Relaxed surfaces of BaCu2O4 (Imma)

Miller indices refer to the conventional cell with roughly a = 9.2 Å, b = 5.3 Å, c = 9.0 Å. A slab's termination, or an adsorbate's site, needn't be the most stable one. Unless it was free, the lattice is the bulk crystal's, which may come from another functional.

A (101) slab (4 Ba, 8 Cu and 16 O atoms), relaxed in r2SCAN+U with the first 14 atoms held:
28
Lattice="5.3401 0 0 2.6701 6.4145 0 0 0 27.1646" pbc="T T F"
O 2.725 4.154 11.085
O 5.286 4.154 11.085
Cu 6.675 3.338 11.923
Ba 1.335 0.087 11.969
Cu 4.005 3.249 12.014
O 2.615 2.434 12.852
O 5.395 2.434 12.852
O 2.67 5.702 14.312
O 5.34 5.702 14.312
Cu 4.005 0.264 15.082
Ba 6.675 3.38 15.175
Cu 1.335 0.083 15.268
O 2.67 1.059 16.037
O 5.34 1.059 16.037
O 2.681 5.381 8.09
O 5.329 5.381 8.09
Cu 1.335 0.023 8.728
Ba 4.005 3.236 8.817
Cu 6.675 6.314 8.858
O 2.673 0.956 9.545
O 5.337 0.956 9.545
O 2.628 4.389 17.591
O 5.382 4.389 17.591
Ba 4.005 0.28 18.306
Cu 4.005 3.453 18.342
Cu 6.675 3.368 18.38
O 2.702 2.42 19.068
O 5.308 2.42 19.068

A (011) slab (6 Ba, 12 Cu and 24 O atoms), relaxed in r2SCAN+U with the first 14 atoms held:
42
Lattice="6.9481 0 0 0.8662 6.8939 0 0 0 28.878" pbc="T T F"
O 6.58 4.156 12.486
O 4.944 6.011 12.486
O 2.628 2.319 13.165
Cu 1.301 1.148 13.599
Cu 5.165 4.557 13.566
O 0.014 0.012 14.193
Ba 4.303 0.731 14.778
O 5.554 3.251 14.778
Ba 1.262 4.178 14.778
O 3.918 5.105 14.778
O 1.644 1.45 15.364
Cu 0.357 0.315 15.957
Cu 4.307 3.799 15.991
O 6.844 6.038 16.392
O 6.701 0.701 7.742
O 1.531 6.561 7.742
O 4.614 4.07 8.666
Cu 7.226 6.375 9.045
Cu 3.38 2.982 9.119
O 2.074 1.83 9.607
Ba 6.413 2.608 10.128
Ba 3.387 6.038 10.128
O 5.111 0.081 10.239
O 0.717 5.061 10.239
O 3.726 3.287 10.869
Cu 2.413 2.128 11.381
Cu 6.382 5.63 11.424
O 1.088 0.959 11.807
O 4.549 2.35 17.088
O 2.899 4.22 17.088
O 0.58 0.512 17.749
Cu 3.191 2.815 18.239
Cu 7.058 6.226 18.199
O 5.75 5.072 18.695
Ba 6.416 2.436 19.172
Ba 3.217 6.062 19.172
O 3.72 1.595 19.509
O 2.046 3.492 19.509
O 7.414 6.54 19.963
Cu 3.612 3.186 20.602
Cu 6.107 5.388 20.554
O 4.882 4.307 21.272

A (110) slab (6 Ba, 12 Cu and 24 O atoms), relaxed in r2SCAN+U with the first 14 atoms held:
42
Lattice="6.9481 0 0 -1.1859 6.8461 0 0 0 29.079" pbc="T T F"
O 1.644 6.076 12.518
O 0.014 4.224 12.612
Ba 4.303 5.15 12.565
O 5.714 1.039 13.186
Cu 4.299 2.06 13.719
Cu 0.357 5.631 13.719
O 3.052 3.279 14.253
O 5.978 5.053 14.826
O 1.762 0.129 14.921
Ba 0.396 2.591 14.874
O 4.688 1.902 15.495
Cu 3.44 3.122 16.028
Cu -0.751 6.397 16.028
O 2.026 4.143 16.561
O 3.249 2.82 8.186
Ba 5.9 3.321 8.321
O 4.182 5.271 8.337
Cu 2.857 4.258 9.135
O -0.452 5.445 9.466
Cu 5.013 6.42 9.536
O 5.158 1.175 9.619
O 1.381 3.452 9.972
Ba 2.457 0.991 10.103
O 2.628 5.523 10.391
O -0.029 0.327 11.044
Cu 1.274 4.754 11.314
Cu 5.515 1.365 11.409
O 4.072 2.391 11.929
Ba 3.528 0.029 17.003
O 0.72 1.033 17.043
O 5.012 5.915 17.376
O 3.72 2.749 17.791
Cu 2.42 3.889 18.358
Cu 6.82 0.396 18.497
O 1.197 5.132 18.918
Ba 5.635 3.9 19.27
O 0.356 1.763 19.615
O 3.062 3.953 20.061
O 5.221 6.407 20.066
Cu 1.895 5.195 20.647
Cu 0.919 0.446 20.732
O 0.905 6.307 21.58

A (112) slab (8 Ba, 16 Cu and 32 O atoms), relaxed in r2SCAN+U with the first 26 atoms held:
56
Lattice="6.9481 0 0 -2.9184 9.8383 0 0 0 29.938" pbc="T T F"
O 3.212 9.018 12.398
Cu 6.351 0.969 12.676
O 0.215 7.076 12.654
O 2.83 4.556 12.819
Cu 1.543 5.837 12.815
O -0.208 2.69 13.141
Ba 2.448 1.87 13.573
O 5.104 1.049 14.005
Cu 0.435 7.74 14.33
O -0.853 9.022 14.326
Cu 5.493 2.77 14.469
O 1.762 6.502 14.491
O -1.234 4.559 14.747
Ba 3.437 8.658 15.179
O 4.078 2.919 15.612
O 1.082 0.977 15.867
Cu 4.299 4.708 15.889
O 0.778 8.295 16.032
Cu -0.509 9.576 16.028
O 4.688 6.429 16.354
Ba 0.396 5.609 16.786
O 3.052 4.788 17.218
Cu 1.301 1.641 17.544
O 0.014 2.923 17.54
O 2.628 0.402 17.705
Cu 3.44 6.509 17.683
O 3.31 1.355 7.942
Cu 4.649 0.136 8.015
O 2.782 8.551 8.082
Ba 0.814 1.268 8.928
Cu 4.261 7.972 8.999
O 2.3 3.307 9.445
O 5.178 1.06 9.549
Cu 3.749 2.197 9.504
O -1.149 8.781 9.825
Ba 1.428 8.043 10.5
O 4.107 7.11 10.785
Cu 2.52 4.03 11.088
O 1.164 5.264 11.125
O 3.963 2.924 11.169
Cu -2.322 8.805 11.252
O 0.868 0.773 11.575
Ba 5.433 5.076 12.049
O 3.77 8.255 18.071
Ba 4.276 2.666 18.472
O 1.993 6.701 18.738
O -0.882 4.585 19.139
Cu 0.377 3.442 19.221
Cu 2.313 8.434 19.17
O 1.668 2.167 19.263
O 5.736 0.301 19.681
Ba -1.533 9.377 19.934
O 0.932 8.6 20.338
Cu 4.352 0.425 20.854
O 4.024 2.13 21.431
O 3.029 1.223 21.797

A (110) slab (12 Ba, 24 Cu and 48 O atoms), relaxed in r2SCAN+U with the first 34 atoms held:
84
Lattice="6.9481 0 0 2.3719 13.6922 0 0 0 29.7473" pbc="T T F"
O 4.278 5.213 12.518
O 5.464 12.059 12.518
O 5.908 3.361 12.612
Ba 1.619 4.287 12.565
O 7.094 10.207 12.612
Ba 2.805 11.133 12.565
O 0.208 0.175 13.186
O 1.394 7.021 13.186
Cu 1.623 1.196 13.719
Cu 5.565 4.767 13.719
Cu 2.809 8.042 13.719
Cu 6.751 11.613 13.719
O 2.87 2.416 14.253
O 4.056 9.262 14.253
O 6.892 4.189 14.826
O 8.078 11.035 14.826
Ba 5.526 1.727 14.874
O 5.346 6.112 14.921
Ba 6.712 8.573 14.874
O 6.532 12.958 14.921
O 1.234 1.039 15.495
O 2.42 7.885 15.495
Cu 2.482 2.258 16.028
Cu 6.673 5.533 16.028
Cu 3.668 9.104 16.028
Cu 7.859 12.379 16.028
O 3.896 3.279 16.561
O 5.082 10.125 16.561
O 5.144 0.094 17.135
O 6.33 6.94 17.135
O 1.012 5.088 17.23
Ba 3.671 6.014 17.182
O 2.198 11.934 17.23
Ba 4.857 12.86 17.182
O 2.555 2.031 8.23
Ba 6.921 2.771 8.155
O 7.572 12.074 8.188
O 1.829 4.531 8.26
Cu 6.604 10.844 9.003
Cu 3.091 3.491 9.096
Cu 8.717 13.03 9.139
O 6.349 4.927 9.18
Cu 0.989 5.7 9.433
O 0.618 0.606 9.607
O 2.184 7.103 9.661
O 4.587 2.661 9.921
O 5.113 11.441 9.877
Ba 3.348 0.366 10.127
O 6.387 9.44 10.093
Ba 4.808 7.032 10.247
O 3.382 4.744 10.353
O 7.241 6.323 11.01
O 8.346 13.028 10.958
Cu 4.664 3.911 11.307
Cu 5.955 10.73 11.337
Cu 0.329 0.531 11.419
Cu 1.69 7.357 11.404
O 1.756 1.568 11.92
O 3.101 8.403 11.946
O 2.349 1.886 17.827
O 3.375 8.744 17.801
Cu 3.775 2.923 18.329
Cu 4.786 9.79 18.344
Cu 7.469 6.416 18.41
Cu 8.761 13.236 18.44
O 6.183 10.824 18.737
O 5.078 4.118 18.79
O 3.094 12.403 19.394
Ba 8.616 10.115 19.5
Ba 0.757 3.089 19.621
O 7.038 7.707 19.655
O 6.466 0.794 19.827
O 1.363 5.706 19.87
O 3.486 2.848 20.141
O 4.292 10.043 20.086
Cu 5.487 11.447 20.314
Cu 4.707 4.117 20.608
O 7.076 12.22 20.567
Cu 6.82 6.303 20.744
Cu 3.385 13.656 20.652
O 1.549 1.424 21.517
O 4.648 12.615 21.487
Ba 4.132 0.683 21.592
O 5.852 5.073 21.559

A (211) slab (8 Ba, 16 Cu and 32 O atoms), relaxed in r2SCAN+U:
56
Lattice="6.9481 0 0 3.2381 9.7378 0 0 0 27.957" pbc="T T F"
O 4.468 2.044 7.848
O 0.855 0.1 8.383
Cu 4.843 3.579 8.467
O 8.439 7.496 8.532
Cu 9.747 8.609 8.602
O 4.376 5.344 8.665
Ba 6.678 9.718 8.986
Ba 1.821 5.002 9.229
O 6.168 4.036 9.6
Cu 0.435 1.004 9.914
O 1.859 2.134 9.885
Cu 5.649 5.745 9.901
O 9.286 9.507 10.084
O 5.306 7.482 10.339
O 6.959 5.841 11.167
O 2.902 4.011 11.493
Cu 6.692 7.598 11.531
O 7.147 1.576 11.634
Cu 1.633 2.695 11.597
O 6.348 9.367 11.821
Ba 5.548 3.706 12.403
Ba 3.717 8.586 12.386
O 7.993 7.807 12.786
Cu 2.491 4.725 13.121
O 3.905 5.873 13.111
Cu 7.634 9.561 13.104
O 1.239 3.407 13.234
O 4.161 1.565 13.576
O 8.944 9.566 14.381
O 4.917 7.724 14.723
O 2.251 5.258 14.846
Cu 3.665 6.406 14.836
Cu 5.47 1.57 14.853
O 5.112 3.324 15.171
Ba 2.439 2.545 15.571
Ba 7.557 7.425 15.554
O 6.757 1.764 16.136
O 5.957 9.555 16.323
Cu 6.413 3.533 16.426
Cu 4.524 8.436 16.36
O 3.255 7.12 16.464
O 6.146 5.29 16.79
O 7.798 3.649 17.618
O 3.818 1.624 17.873
Cu 2.483 0.389 18.043
Cu 7.456 5.386 18.056
O 4.297 8.997 18.072
O 6.937 7.095 18.357
Ba 4.336 6.129 18.728
Ba 6.427 1.413 18.971
O 8.729 5.787 19.292
Cu 3.357 2.522 19.355
O 4.665 3.635 19.425
Cu 8.262 7.552 19.49
O 2.064 1.293 19.574
O 8.637 9.087 20.109

A (111) slab (10 Ba, 20 Cu and 40 O atoms), relaxed in r2SCAN+U with the first 25 atoms held:
70
Lattice="10.4206 0 0 -2.7366 10.2734 0 0 0 26.0869" pbc="T T F"
O -1.705 6.463 11.111
Cu 1.678 6.642 11.47
Cu 6.945 6.657 11.5
Ba -1.5 9.24 11.53
Ba 3.71 9.24 11.53
Cu 3.212 1.55 11.559
Cu 8.48 1.565 11.589
O 1.442 1.744 11.948
O 7.684 3.153 12.003
O 5.229 6.922 12.032
O 1.105 8.29 12.003
O 7.684 0.94 13.107
O 1.105 6.077 13.107
O 7.403 7.445 13.079
O 3.505 2.35 13.163
Cu 6.888 2.529 13.522
Cu 1.735 2.544 13.552
Ba 3.71 5.127 13.581
Ba 8.921 5.127 13.581
Cu 0.533 7.725 13.641
Cu 5.686 7.71 13.61
O 3.916 7.904 14
O 0.018 2.809 14.083
O 6.316 4.177 14.055
O -0.263 9.313 14.055
O 0.236 0.544 8.003
O -2.475 9.577 8.627
O -0.531 4.899 8.725
O 6.118 0.457 9.097
O 3.87 3.976 9.209
Ba 1.178 3.074 9.403
Cu 9.571 0.478 9.459
Cu 4.478 0.555 9.532
Ba 6.372 3.15 9.585
Cu 8.576 5.578 9.563
Cu 3.364 5.538 9.745
O 6.772 5.779 9.909
O 2.741 0.72 10.002
O 9.016 2.147 9.953
O 2.692 7.187 10.056
O 4.96 1.31 11.102
O 2.325 4.974 11.099
O 6.319 10.165 11.114
O 2.155 3.389 15.131
O -0.291 7.077 15.138
O 6.341 1.954 15.159
O 5.966 8.483 15.239
Ba 3.793 1.036 15.508
Ba 9.009 0.868 15.565
Cu -1.044 8.689 15.622
Cu 4.183 8.715 15.618
Cu 0.419 3.563 15.684
Cu 5.773 3.599 15.694
O 9.055 3.608 16.008
O 2.438 8.99 16.032
O 5.114 5.262 16.067
O 1.252 0.095 16.246
O 4.798 3.015 17.12
O 4.625 9.55 17.192
O 0.507 4.378 17.309
O -1.475 8.079 17.297
Ba 1.205 6.924 17.409
Cu 9.111 4.555 17.538
Cu 4.204 4.677 17.498
Ba 6.358 7.222 17.611
Cu 2.867 9.649 17.759
Cu -0.511 9.717 17.755
O 3.7 6.23 18.038
O 7.721 5.17 18.298
O 1.199 9.493 18.374

A (121) slab (20 Ba, 40 Cu and 80 O atoms), relaxed in r2SCAN+U with the first 50 atoms held:
140
Lattice="6.9481 0 0 -0.6394 25.6502 0 0 0 28.1596" pbc="T T F"
O 3.696 4.074 11.904
O 3.377 16.899 11.904
O 3.494 10.486 12.005
O 3.175 23.311 12.005
O 5.104 0.84 12.516
O 4.944 7.253 12.516
O 4.784 13.665 12.516
O 4.624 20.078 12.516
Cu 2.167 9.548 12.83
Ba 2.128 12.8 12.847
Cu 1.847 22.373 12.83
Ba 1.809 25.625 12.847
Cu 2.409 3.226 12.865
Cu 2.089 16.051 12.865
O 6.58 5.521 13.179
O 6.42 11.934 13.179
O 6.26 18.346 13.179
O 6.101 24.759 13.179
O 1.082 2.288 13.69
O 0.762 15.113 13.69
O 0.88 8.7 13.79
O 0.56 21.525 13.79
Cu 5.165 6.282 14.044
Cu 4.846 19.107 14.044
Cu 5.493 0.054 14.116
Ba 5.169 9.58 14.08
Cu 5.173 12.879 14.116
Ba 4.849 22.406 14.08
O 2.51 10.461 14.369
O 2.191 23.286 14.369
O 2.628 4.048 14.47
O 2.309 16.873 14.47
O 4.078 0.815 14.981
O 3.918 7.227 14.981
O 3.758 13.64 14.981
O 3.598 20.052 14.981
Cu 1.301 3.11 15.295
Ba 1.262 6.361 15.312
Cu 1.223 9.613 15.33
Cu 0.981 15.935 15.295
Ba 0.942 19.186 15.312
Cu 0.903 22.438 15.33
O 5.554 5.495 15.644
O 5.394 11.908 15.644
O 5.234 18.321 15.644
O 5.074 24.733 15.644
O -0.104 8.675 16.155
O -0.424 21.5 16.155
O 0.014 2.261 16.255
O -0.306 15.087 16.255
O 0.877 5.573 7.672
O 2.227 0.145 8.211
Cu 1.709 4.13 8.191
O 1.451 19.022 8.28
Ba 4.252 13.139 8.544
Cu 2.673 24.534 8.649
O 1.965 22.858 8.683
O 2.849 8.959 8.839
O 1.925 2.475 8.944
Cu 0.061 6.281 9.045
O 2.096 12.015 8.969
O 2.233 14.637 9.046
O 3.305 4.497 9.065
Cu 0.096 19.337 9.221
Ba 0.238 9.838 9.324
Cu 1.099 0.811 9.456
O 4.218 16.524 9.498
O 4.058 23.758 9.513
O 4.7 10.73 9.551
Ba -0.524 22.685 9.554
Cu 1.085 13.272 9.708
O 5.974 7.365 10.065
O 6.22 13.878 10.111
O 5.624 20.155 10.054
O 6.459 1.267 10.223
Ba 3.149 18.984 10.228
Cu 2.867 3.293 10.328
Cu 3.284 9.866 10.303
Cu 2.743 22.792 10.339
Ba 3.268 6.734 10.419
Cu 2.878 15.779 10.37
O 0.234 24.971 10.583
O 0.656 5.588 10.678
O 0.513 11.915 10.822
O 0.431 18.49 10.776
O 1.905 8.887 11.145
O 1.505 21.711 11.145
O 1.618 15.082 11.429
O 2.149 2.14 11.455
Ba 5.971 16.054 11.537
Cu 6.443 0.037 11.57
Cu 6.364 6.522 11.649
Cu 6.096 12.773 11.588
Cu 6.058 19.368 11.674
Ba 6.216 3.243 11.88
Ba 4.122 15.918 16.279
Cu 3.975 12.639 16.511
Cu 3.641 25.443 16.486
Ba 4.367 3.107 16.623
Cu 4.242 6.388 16.572
Cu 3.895 19.124 16.589
O 1.772 4.079 16.731
O 1.241 17.021 16.705
O 1.485 10.274 17.015
O 1.246 23.1 17.015
O 2.878 7.246 17.338
O 2.959 0.671 17.383
O 2.734 13.573 17.482
O 2.517 19.84 17.577
Ba 0.122 12.427 17.74
Cu 0.512 3.382 17.79
Cu 0.523 15.868 17.832
Cu 0.008 22.019 17.821
Ba 0.241 0.177 17.932
Cu 0.107 9.294 17.857
O 3.879 17.894 17.936
O 4.118 5.283 18.049
O 4.364 11.796 18.094
O 4.075 24.656 18.106
Cu 2.306 5.889 18.452
O 5.639 8.431 18.609
O 5.64 21.053 18.646
Ba 3.275 22.126 18.605
O 6.12 2.637 18.662
Cu 2.292 18.349 18.704
Ba 3.153 9.323 18.836
Cu 2.654 25.474 18.939
O 1.158 4.524 19.114
Cu 3.329 12.879 19.115
O 0.085 14.664 19.095
O 1.294 7.146 19.191
O 1.465 16.686 19.216
O 0.541 10.202 19.32
Cu 0.078 20.277 19.511
O 0.786 21.953 19.476
Ba 6.086 6.022 19.615
O 1.939 0.139 19.879
O 1.163 19.016 19.948
Cu 1.681 15.031 19.969
O 2.513 13.588 20.488

A (123) slab (12 Ba, 24 Cu and 48 O atoms), relaxed in r2SCAN+U with the first 36 atoms held:
84
Lattice="6.9481 0 0 3.1635 16.2582 0 0 0 28.7848" pbc="T T F"
Cu 7.383 7.12 12.009
Ba 6.478 11.159 12.05
Cu 5.572 15.199 12.092
O 1.082 0.186 12.179
O 4.078 2.141 12.312
O 6.096 8.377 12.258
O 2.186 10.27 12.312
Cu 4.299 3.84 12.938
Ba 3.437 7.852 13.023
Cu 2.574 11.865 13.107
O 4.688 5.435 13.733
O 2.796 13.564 13.733
O 7.726 7.328 13.787
O 5.792 15.519 13.866
Cu 1.301 0.506 13.953
Ba 7.344 4.545 13.995
Cu 6.439 8.585 14.036
O 5.111 9.831 14.123
O 6.962 1.763 14.203
O 3.052 3.656 14.256
O 8.108 11.785 14.256
Cu 8.329 13.484 14.882
Ba 4.303 1.238 14.967
Cu 3.44 5.251 15.052
O 1.644 0.714 15.731
O 3.662 6.95 15.678
O 8.718 15.079 15.678
O 6.658 8.905 15.811
Cu 5.331 10.151 15.898
Ba 4.425 14.19 15.939
Cu 7.305 1.971 15.981
O 5.978 3.217 16.068
O 4.043 11.408 16.147
O 2.026 5.171 16.201
O 7.081 13.3 16.201
Cu 2.247 6.87 16.827
O 0.678 0.297 7.922
O 3.785 2.959 8.088
Cu 2.496 4.072 8.233
O 9.874 15.553 8.204
O 1.102 5.183 8.377
Cu 6.358 0.829 9.108
Ba 5.584 4.724 9.162
O 4.717 9.938 9.849
O 6.798 2.421 9.896
O 2.926 4.441 9.933
O 7.761 12.583 10.035
Ba 2.522 1.466 10.058
Cu 1.527 5.613 10.109
O 3.796 8.94 10.139
Cu 6.541 13.761 10.157
O 7.042 6.69 10.295
O 5.241 15.005 10.301
O 5.101 0.58 10.418
Cu 3.437 10.495 11.01
Ba 9.575 14.407 11.029
Cu 5.517 2.193 11.191
O 5.719 3.904 11.792
O 3.859 12.093 11.807
O 1.82 5.955 11.876
O 6.891 13.95 11.916
Ba 8.362 10.835 16.89
Cu 7.424 14.918 16.981
O 4.505 0.325 17.672
Ba 5.526 7.457 17.665
O 2.793 8.402 17.714
O 5.747 10.341 17.69
O 0.513 2.272 17.763
Cu 6.164 3.569 17.844
Cu 4.407 11.545 17.906
O 4.905 4.864 17.976
O 3.088 12.601 18.093
O 5.969 14.887 18.054
O 8.018 6.612 18.211
Ba 2.27 4.071 18.686
Cu 3.044 0.28 18.834
Cu 2.687 7.232 19.198
Ba 6.183 0.941 19.615
O 3.666 1.914 19.635
O 6.471 3.742 19.644
Cu 5.098 4.958 19.866
O 1.586 0.083 19.989
O 3.657 5.98 20.123
Cu 2.52 1.323 20.962

A (112) slab (16 Ba, 32 Cu and 64 O atoms), relaxed in r2SCAN+U:
112
Lattice="10.2621 0 0 3.9519 13.3223 0 0 0 28.6529" pbc="T T F"
Ba 6.838 9.046 8.127
O 7.244 11.592 8.144
O 5.424 6.732 8.528
O 2.55 3.374 8.598
O 9.949 1.361 8.691
Cu 1.097 2.327 8.652
O 11.678 8.073 8.814
Cu 2.857 8.969 8.824
O 4.418 9.884 8.771
Cu 6.812 5.814 9.003
Cu 8.711 12.059 8.953
O 8.356 4.887 9.181
O 10.367 11.38 9.168
Ba 3.031 5.825 9.477
Ba 4.974 12.453 9.471
O 7.615 7.127 9.934
O 5.435 0.019 10.011
Cu 3.158 2.721 10.199
O 4.624 3.793 10.2
Cu 11.064 12.685 10.227
O 1.623 1.723 10.252
Cu 9.131 6.147 10.252
O 6.374 10.225 10.39
O 3.205 8.468 10.523
Cu 4.804 9.342 10.513
O 12.65 11.854 10.622
O 10.63 5.206 10.679
Ba 9.097 2.874 10.873
Ba 11.013 9.563 11.167
O 7.619 0.577 11.488
O 9.608 7.264 11.607
Cu 5.21 3.204 11.797
O 6.78 4.097 11.833
O 3.68 2.233 11.876
Cu 13.121 13.043 11.934
Cu 11.147 6.368 11.994
Cu 6.963 9.801 12.035
O 8.554 10.666 11.978
O 2.56 5.673 12.221
O 5.388 8.88 12.174
O 4.512 12.315 12.237
Ba 5.137 0.026 12.769
Ba 7.123 6.68 12.803
O 9.739 1.042 13.056
O 11.703 7.678 13.135
O 8.766 4.467 13.333
Cu 1.11 0.301 13.392
Cu 3.094 6.967 13.405
O 5.63 2.648 13.494
Cu 7.218 3.532 13.505
O 10.579 11.106 13.477
O 7.429 9.299 13.717
Cu 9.016 10.189 13.671
O 4.631 6.109 13.882
O 6.579 12.751 13.926
Ba 3.138 3.747 14.186
Ba 4.982 10.48 14.466
O 1.542 1.476 14.727
O 3.49 8.117 14.771
O 10.953 4.927 14.936
Cu 9.367 4.037 14.982
Cu 11.164 10.694 15.148
O 7.803 3.12 15.176
Cu 5.026 7.26 15.248
O 12.752 11.579 15.159
Cu 3.058 0.603 15.261
O 9.617 9.76 15.32
O 6.679 6.548 15.518
O 8.644 13.184 15.597
Ba 11.259 7.546 15.85
Ba 9.293 0.879 15.884
O 3.608 1.911 16.416
O 5.56 8.553 16.431
O 2.732 5.347 16.479
Cu 11.419 4.426 16.618
Cu 5.261 1.184 16.719
O 9.828 3.561 16.675
Cu 7.235 7.858 16.659
O 11.602 10.129 16.819
O 4.44 11.993 16.777
Cu 13.172 11.023 16.856
O 8.774 6.963 17.046
O 6.811 0.327 17.164
Ba 7.369 4.663 17.486
Ba 9.286 11.352 17.78
O 5.733 2.373 18.031
O 7.752 9.02 17.974
Cu 3.316 4.884 18.14
O 4.915 5.758 18.129
O 1.746 4.001 18.263
Cu 7.318 1.542 18.425
Cu 9.252 8.08 18.401
O 6.497 12.504 18.401
O 3.496 10.434 18.453
Cu 4.962 11.505 18.454
O 8.995 0.885 18.642
O 10.768 7.099 18.718
Ba 3.146 1.774 19.182
Ba 5.09 8.401 19.176
O 8.015 2.846 19.485
O 10.026 9.339 19.472
Cu 11.57 8.412 19.65
Cu 9.671 2.167 19.7
Cu 5.263 5.257 19.829
O 6.705 6.153 19.839
O 3.702 4.343 19.882
Cu 7.023 11.899 20.001
O 8.433 12.865 19.962
O 2.697 7.494 20.125
O 5.571 10.853 20.055
O 0.876 2.635 20.509
Ba 11.545 5.18 20.526
